Relaxed surfaces of YTe2Cu (P3m1)

Miller indices refer to the conventional cell with roughly a = 4.3 Å, c = 6.9 Å. A slab's termination, or an adsorbate's site, needn't be the most stable one. Unless it was free, the lattice is the bulk crystal's, which may come from another functional.

A (0001) slab (2 Cu, 4 Te and 2 Y atoms), relaxed in r2SCAN+rVV10 with the first 3 atoms held:
8
Lattice="4.323 0 0 -2.1615 3.7438 0 0 0 26.4134" pbc="T T F"
Te 0 2.496 11.248
Cu 2.161 1.248 11.908
Te 2.161 1.248 14.506
Te 2.161 1.248 7.6
Y 0 0 9.21
Y 0 0 16.135
Cu 2.161 1.248 17.738
Te 0 2.496 18.312

A (11-20) slab (7 Cu, 14 Te and 7 Y atoms), relaxed in r2SCAN+rVV10:
28
Lattice="6.8558 0 0 0 7.4876 0 0 0 28.269" pbc="T T F"
Te 5.232 6.101 7.373
Te 1.71 1.314 7.52
Y 6.793 3.684 7.987
Cu 2.944 6.715 8.265
Y 6.786 7.423 9.637
Cu 2.406 2.429 9.715
Te 1.88 4.987 9.836
Te 5.022 2.411 9.885
Te 1.779 1.226 11.948
Te 5.107 6.232 11.936
Y 6.77 3.722 12.029
Cu 2.517 6.248 12.017
Cu 2.434 2.438 14.134
Te 5.043 2.457 14.134
Te 1.834 4.96 14.134
Y 6.782 7.463 14.134
Y 6.77 3.722 16.24
Te 1.779 1.226 16.321
Cu 2.517 6.248 16.252
Te 5.107 6.232 16.333
Te 5.022 2.411 18.384
Te 1.88 4.987 18.433
Cu 2.406 2.429 18.554
Y 6.786 7.423 18.632
Cu 2.944 6.715 20.004
Y 6.793 3.684 20.282
Te 1.71 1.314 20.749
Te 5.232 6.101 20.896

A (01-13) slab (7 Cu, 14 Te and 7 Y atoms), relaxed in r2SCAN+rVV10 with the first 9 atoms held:
28
Lattice="4.323 0 0 -2.1615 13.1585 0 0 0 28.7741" pbc="T T F"
Y 0 6.366 12.522
Te 2.161 4.416 13.322
Te 0 11.617 13.502
Cu 2.161 13.026 13.589
Y 2.161 9.562 14.473
Te 0 7.612 15.272
Te 0 1.654 15.452
Cu 2.161 3.063 15.539
Y 0 12.757 16.423
Te 2.161 1.857 7.601
Cu 0 2.899 8.454
Y 2.161 12.932 8.821
Te 0 10.963 9.132
Te 0 5.274 9.365
Cu 2.161 6.196 10.314
Y 2.161 3.137 10.597
Te 0 1.226 11.399
Te 2.161 8.431 11.501
Cu 0 9.926 11.509
Te 2.161 10.787 17.202
Te 2.161 4.859 17.339
Cu 0 6.404 17.609
Y 0 2.709 18.482
Cu 2.161 8.651 18.545
Te 2.161 0.769 19.159
Te 0 8.015 19.651
Y 2.161 5.831 20.131
Te 0 4.043 21.176

A (01-12) slab (6 Cu, 12 Te and 6 Y atoms), relaxed in r2SCAN+rVV10 with the first 8 atoms held:
24
Lattice="4.323 0 0 0 10.1522 0 0 0 28.9092" pbc="T T F"
Te 2.161 7.694 12.706
Cu 0 9.06 13.063
Y 0 5.49 13.265
Te 2.161 3.423 13.675
Te 0 0.303 15.235
Cu 2.161 1.669 15.591
Y 2.161 8.252 15.793
Te 0 6.184 16.203
Te 2.161 2.081 7.585
Te 2.161 7.978 8.334
Y 0 9.98 8.413
Cu 0 3.036 8.519
Te 0 4.989 10.15
Cu 2.161 6.44 10.406
Y 2.161 2.789 10.747
Te 0 0.712 11.223
Te 2.161 3.097 17.708
Cu 0 4.583 18.261
Y 0 0.844 18.355
Te 2.161 8.933 18.739
Cu 2.161 6.574 19.636
Y 2.161 3.499 20.638
Te 0 5.727 20.597
Te 0 1.526 21.288
